Relaxed crystal structures

Fe2BiO (I41/amd), relaxed in r2SCAN:
{"group": "I4_1/amd", "origin": 2, "cell": {"a": 4.951, "c": 11.571}, "sites": [["Fe", "8c", 0, 0, 0], ["Bi", "4b", 0, 0.25, 0.375], ["O", "4a", 0, 0.75, 0.125]]}

Bi3FeO6 (Cmc21), relaxed in r2SCAN:
{"group": "Cmc2_1", "cell": {"a": 9.489, "b": 11.751, "c": 5.502}, "sites": [["Bi", "4a", 0, 0.1031, 0], ["Bi", "8b", 0.1933, 0.384, -0.0103], ["Fe", "4a", 0, 0.3068, 0.5414], ["O", "4a", 0, 0.2743, 0.211], ["O", "4a", 0, 0.4426, 0.7188], ["O", "8b", 0.1534, 0.033, 0.2518], ["O", "8b", 0.1623, 0.2462, 0.7025]]}

GdBiO3 (R-3), relaxed in r2SCAN:
{"group": "R-3", "cell": {"a": 6.103, "c": 14.778}, "sites": [["Gd", "6c", 0, 0, 0.1365], ["Bi", "6c", 0, 0, 0.3562], ["O", "18f", 0.0405, 0.2867, 0.7454]]}

GdBiO3 (Pnma), relaxed in r2SCAN:
{"group": "Pnma", "cell": {"a": 6.319, "b": 8.484, "c": 5.812}, "sites": [["Gd", "4b", 0, 0, 0.5], ["Bi", "4c", 0.0287, 0.25, 0.9869], ["O", "4c", 0.4447, 0.25, 0.1556], ["O", "8d", 0.3224, 0.0697, 0.66]]}

Fe2BiO (P21/m), relaxed in r2SCAN:
{"group": "P2_1/m", "cell": {"a": 3.868, "b": 3.471, "c": 10.996, "beta": 90.54}, "sites": [["Fe", "2e", 0.2231, 0.25, 0.0124], ["Fe", "2e", 0.7517, 0.25, 0.4342], ["Bi", "2e", 0.7316, 0.25, 0.1842], ["O", "2e", 0.2517, 0.25, 0.4712]]}
